Relaxed structures: PtSe2 on PtSSe

In the stack, the two sheets are strained by up to about 3% to share a cell.

The stack (Pt14S7Se21), relaxed in r2SCAN+rVV10:
42
Lattice="9.6514 0 0 -4.8257 8.3583 0 0 0 22.6694" pbc="T T F"
S 4.136 0.796 7.021
S 0.688 1.989 7.02
S 6.894 3.185 7.021
S 3.447 4.377 7.02
S 0.001 5.573 7.018
S -3.447 6.767 7.021
S 2.758 7.96 7.02
Pt 0 -0.001 8.229
Pt 6.204 1.193 8.225
Pt 2.757 2.389 8.226
Pt -0.69 3.583 8.226
Pt 5.516 4.777 8.227
Pt 2.069 5.97 8.227
Pt -1.379 7.165 8.227
Se 4.822 2.784 9.544
Se 2.071 0.394 9.557
Se 8.275 1.6 9.553
Se 1.376 3.98 9.558
Se -2.068 5.176 9.556
Se 4.133 6.368 9.559
Se 0.695 7.559 9.552
Se 7.89 0.562 12.995
Se 1.687 1.768 12.993
Se 5.139 2.958 13.005
Se -1.064 4.148 12.992
Se 2.377 5.345 12.991
Se 5.829 6.538 12.99
Se -0.385 7.732 12.996
Pt 0.311 0.17 14.34
Pt 3.756 1.363 14.344
Pt 7.205 2.559 14.344
Pt 1 3.753 14.343
Pt 4.446 4.948 14.342
Pt -1.759 6.14 14.342
Pt 1.688 7.334 14.342
Se 5.825 0.966 15.692
Se -0.378 2.16 15.693
Se 3.069 3.355 15.693
Se 6.514 4.548 15.693
Se 0.31 5.742 15.695
Se 3.756 6.937 15.692
Se -2.448 8.13 15.692
